Relaxed structures: Pca21 ZrO2(100) on Cmc21 Si2N2O(110)

1 cell of ZrO2(100) on 1 of Si2N2O(110), with [001] along [001]; the film is strained by +3.0% and −4.7% in the plane and +0.5% along its normal. The learned potential PET-MAD placed the film on the substrate, for up to three pairs of terminations. DFT then relaxed up to 6 Å on each side of the interface, with the rest of the substrate held and the rest of the film rigid, and the same atoms of each slab alone.

The interface (16 N, 36 O, 16 Si and 14 Zr atoms), relaxed in r2SCAN+rVV10:
82
Lattice="4.8488 0 0 0 5.2174 0 0 0 50.4" pbc="T T F"
N 0.728 2.259 6.934
Si 2.231 2.621 7.351
O 2.815 4.103 7.461
N 3.181 1.462 8.093
Si 0.028 1.683 8.334
Si 2.426 0.007 8.613
N 0.745 0.19 8.902
O 0.22 2.77 9.569
Si 4.846 4.314 10.019
N 3.168 4.71 10.078
N 0.747 4.506 11.558
Si 2.42 4.879 11.621
O 2.679 1.174 12.152
N 3.174 3.775 12.712
Si 4.848 4.005 13.029
Si 2.423 2.328 13.266
N 0.749 2.558 13.582
O 0.255 5.16 14.143
Si 4.848 1.455 14.678
N 3.174 1.84 14.743
N 0.749 1.605 16.22
Si 2.423 1.991 16.285
O 2.679 3.503 16.82
N 3.174 0.887 17.381
Si 4.848 1.118 17.697
Si 2.423 4.658 17.935
N 0.749 4.888 18.251
O 0.255 2.272 18.811
Si 4.846 3.784 19.343
N 3.172 4.168 19.412
N 0.747 3.936 20.886
Si 2.426 4.308 20.961
O 2.703 0.587 21.519
N 3.17 3.188 22.043
Si 4.846 3.392 22.337
Si 2.435 1.743 22.644
N 0.745 1.938 22.862
O 0.271 4.511 23.503
Si 4.8 0.831 23.892
N 3.193 1.284 24.1
O 0.406 0.984 25.478
O 2.124 3.403 25.546
Zr 3.378 2.034 26.136
Zr 1.134 4.635 26.667
O 4.35 3.546 27.099
O 2.441 0.851 27.52
O 0.012 0.703 28.081
O 1.896 3.585 28.39
Zr 3.635 4.603 28.998
Zr 1.199 1.854 29.269
O 4.29 2.867 29.819
O 2.41 0.453 30.3
O 4.831 0.453 30.626
O 1.832 2.847 31.114
Zr 3.643 1.854 31.638
Zr 1.218 4.627 31.944
O 4.254 3.635 32.467
O 2.409 0.821 33.02
O 4.834 0.822 33.211
O 1.83 3.635 33.764
Zr 3.643 4.625 34.285
Zr 1.219 1.854 34.594
O 4.258 2.848 35.117
O 2.42 0.445 35.669
O 4.844 0.444 35.859
O 1.832 2.847 36.411
Zr 3.643 1.854 36.935
Zr 1.218 4.627 37.241
O 4.254 3.635 37.764
O 2.401 0.821 38.263
O 4.828 0.808 38.584
O 1.881 3.601 39.024
Zr 3.615 4.614 39.606
Zr 1.208 1.881 39.884
O 4.384 2.953 40.497
O 2.383 0.495 40.842
O 4.814 0.522 41.384
O 2.032 2.991 41.653
Zr 3.566 1.904 42.352
Zr 1.199 4.589 42.497
O 4.638 3.315 43.281
O 2.401 0.625 43.462

The strained slab of Pca21 ZrO2(100) alone (28 O and 14 Zr atoms), relaxed in r2SCAN+rVV10:
42
Lattice="4.8488 0 0 0 5.2174 0 0 0 32" pbc="T T F"
O 4.813 0.658 6.979
O 2.187 3.177 7.169
Zr 3.611 1.913 7.932
Zr 1.123 4.598 8.082
O 4.441 3.506 8.784
O 2.384 0.756 9.045
O 4.802 0.776 9.598
O 1.939 3.55 9.946
Zr 3.619 4.613 10.554
Zr 1.178 1.884 10.83
O 4.288 2.89 11.411
O 2.392 0.478 11.85
O 4.813 0.458 12.177
O 1.817 2.861 12.675
Zr 3.628 1.867 13.199
Zr 1.203 4.64 13.505
O 4.239 3.648 14.028
O 2.394 0.834 14.582
O 4.819 0.835 14.772
O 1.815 3.648 15.325
Zr 3.627 4.639 15.846
Zr 1.204 1.868 16.156
O 4.242 2.861 16.679
O 2.405 0.459 17.23
O 4.829 0.457 17.42
O 1.817 2.861 17.972
Zr 3.628 1.867 18.496
Zr 1.203 4.64 18.802
O 4.239 3.648 19.325
O 2.386 0.834 19.824
O 4.812 0.821 20.145
O 1.866 3.614 20.585
Zr 3.599 4.627 21.167
Zr 1.193 1.894 21.445
O 4.369 2.967 22.058
O 2.368 0.508 22.403
O 4.799 0.536 22.945
O 2.017 3.005 23.214
Zr 3.551 1.917 23.914
Zr 1.184 4.603 24.059
O 4.623 3.328 24.842
O 2.385 0.638 25.023
